Relaxed point defects in NiTiB2O6 (R-3)

Each is one defect in a periodic cell, named by the atoms that it adds and removes. Nearby atoms may have rearranged, and its site needn't be the most stable one. Unless it was free, the lattice is the bulk crystal's, which may come from another functional.

One O vacancy (B24Ni12O71Ti12), relaxed in r2SCAN+U:
119
Lattice="6.9563 6.6937 -4.8163 -2.3188 9.3712 4.8163 9.275 -16.0648 0" pbc="T T T"
Ni 11.673 -1.449 -4.68
O 10.027 1.103 -3.801
O 14.541 -6.893 -3.689
B 9.28 -0.025 -3.67
O 14.542 -9.257 -3.568
B 13.826 -8.108 -3.645
O 12.221 -5.29 -3.597
B 11.592 -4.072 -3.572
O 9.931 -1.248 -3.592
O 7.582 2.787 -3.596
B 6.954 4.01 -3.585
O 7.691 5.173 -3.579
O 12.349 -2.925 -3.536
Ti 6.722 9.351 -2.623
Ti 11.545 -6.726 -2.429
Ti 9.281 -2.689 -2.423
Ti 13.925 -2.679 -2.386
Ti 6.966 1.323 -2.428
Ti 11.559 1.265 -2.391
Ti 4.644 5.331 -2.39
Ti 9.263 5.366 -2.41
O 10.843 -10.553 -1.251
O 8.307 -9.44 -1.263
O 10.946 -8.177 -1.253
O 13.182 -6.556 -1.286
O 8.7 -4.155 -1.263
O 6.212 -2.513 -1.301
O 3.703 -1.388 -1.265
B 6.944 -1.352 -1.275
O 8.318 -1.426 -1.259
O 6.317 -0.127 -1.276
O 8.546 1.511 -1.294
O 6.025 2.614 -1.271
O 10.638 2.637 -1.262
B 9.272 2.685 -1.263
O 8.622 3.902 -1.266
O 6.232 5.592 -1.258
O 6.388 7.984 -1.258
O 6.018 10.619 -1.321
B 4.631 10.675 -1.264
O 10.656 -13.449 -1.236
B 11.587 -9.393 -1.245
O 8.557 -6.524 -1.176
B 9.307 -5.395 -1.226
O 10.687 -5.446 -1.247
O 13.292 -4.166 -1.24
O 10.853 -2.551 -1.239
B 11.572 -1.375 -1.197
O 12.956 -1.432 -1.236
O 10.915 -0.187 -1.163
O 3.904 1.519 -1.228
B 4.653 2.67 -1.23
O 4.014 3.893 -1.235
O 3.688 6.62 -1.242
B 6.988 6.737 -1.242
O 8.361 6.67 -1.226
O 5.981 -5.302 -1.012
B 4.976 -4.566 -0.554
Ni 9.262 -8.04 -0.01
Ni 7.172 -3.996 0.016
Ni 11.605 -4.035 -0.003
Ni 4.632 0.012 -0.007
Ni 9.237 -0.043 -0.026
Ni 13.903 -0.021 -0.02
Ni 2.32 4.002 0.011
Ni 6.941 4.016 -0.002
Ni 4.639 8.031 -0.02
Ni 6.902 12.035 -0.031
O 5.194 -3.946 0.787
B 4.584 -2.667 1.073
O 7.88 -10.675 1.212
B 9.247 -10.732 1.21
O 5.602 -6.699 1.238
O 10.213 -6.637 1.242
O 3.239 -2.635 1.207
O 7.935 -2.612 1.249
O 5.375 -1.577 1.202
O 7.562 0.097 1.22
B 6.897 1.319 1.21
O 10.157 1.339 1.213
O 5.547 1.365 1.196
O 7.666 2.476 1.241
O 0.601 4.099 1.212
O 5.293 4.171 1.178
O 3.27 5.419 1.233
B 4.658 5.365 1.203
O 7.905 5.39 1.233
O 0.725 6.482 1.217
O 5.381 6.544 1.223
O 2.938 8.148 1.199
B 2.307 9.377 1.215
O 5.583 9.407 1.211
O 3.059 10.523 1.221
O 3.262 13.443 1.246
O 7.622 -7.935 1.274
B 6.967 -6.718 1.251
O 7.701 -5.547 1.291
O 9.927 -3.909 1.25
B 9.309 -2.682 1.256
O 10.037 -1.521 1.259
O 2.924 0.135 1.25
O 0.902 1.405 1.285
B 2.292 1.36 1.263
O 2.974 2.532 1.291
Ti 2.312 6.704 2.324
Ti 9.281 -5.361 2.433
Ti 6.944 -1.326 2.397
Ti 4.599 2.737 2.452
O 6.287 -2.847 3.475
O 3.884 -1.169 3.54
O 6.243 -5.214 3.625
B 6.954 -4.058 3.562
B 4.606 0.015 3.591
O 1.601 5.275 3.569
O -0.737 6.872 3.572
B 0.014 8.032 3.58
O -0.628 9.248 3.594
O 3.956 1.203 3.683
Ni 4.594 -2.663 4.726
